Relaxed crystal structures

Zr2PI2 (R-3m), relaxed in r2SCAN+rVV10:
{"group": "R-3m", "cell": {"a": 3.918, "c": 30.176}, "sites": [["P", "3a", 0, 0, 0], ["Zr", "6c", 0, 0, 0.3742], ["I", "6c", 0, 0, 0.2251]]}

ZrTeI (R-3m), relaxed in r2SCAN+rVV10:
{"group": "R-3m", "cell": {"a": 3.875, "c": 43.168}, "sites": [["Zr", "6c", 0, 0, 0.0793], ["Te", "6c", 0, 0, 0.2957], ["I", "6c", 0, 0, 0.2074]]}

ZrTeI (R-3m), relaxed in r2SCAN+rVV10:
{"group": "R-3m", "cell": {"a": 3.918, "c": 42.296}, "sites": [["Zr", "6c", 0, 0, 0.4208], ["Te", "6c", 0, 0, 0.1291], ["I", "6c", 0, 0, 0.2921]]}

Zr3Te4 (R-3m), relaxed in r2SCAN+rVV10:
{"group": "R-3m", "cell": {"a": 3.852, "c": 44.031}, "sites": [["Zr", "3a", 0, 0, 0], ["Zr", "6c", 0, 0, 0.0881], ["Te", "6c", 0, 0, 0.3768], ["Te", "6c", 0, 0, 0.2044]]}

Zr2RuI2 (R-3m), relaxed in r2SCAN+rVV10:
{"group": "R-3m", "cell": {"a": 3.857, "c": 31.518}, "sites": [["Ru", "3a", 0, 0, 0], ["Zr", "6c", 0, 0, 0.3772], ["I", "6c", 0, 0, 0.2225]]}

Zr2TiP2Br2 (R-3m), relaxed in r2SCAN+rVV10:
{"group": "R-3m", "cell": {"a": 3.578, "c": 38.888}, "sites": [["Ti", "3a", 0, 0, 0], ["P", "6c", 0, 0, 0.2969], ["Zr", "6c", 0, 0, 0.4096], ["Br", "6c", 0, 0, 0.2084]]}

Zr2SBr2 (R-3m), relaxed in r2SCAN+rVV10:
{"group": "R-3m", "cell": {"a": 3.78, "c": 28.013}, "sites": [["S", "3a", 0, 0, 0], ["Zr", "6c", 0, 0, 0.3775], ["Br", "6c", 0, 0, 0.2233]]}

Zr2Cl (R-3m), relaxed in r2SCAN+rVV10:
{"group": "R-3m", "cell": {"a": 3.337, "c": 42.36}, "sites": [["Zr", "6c", 0, 0, 0.3636], ["Zr", "6c", 0, 0, 0.2448], ["Cl", "6c", 0, 0, 0.1303]]}
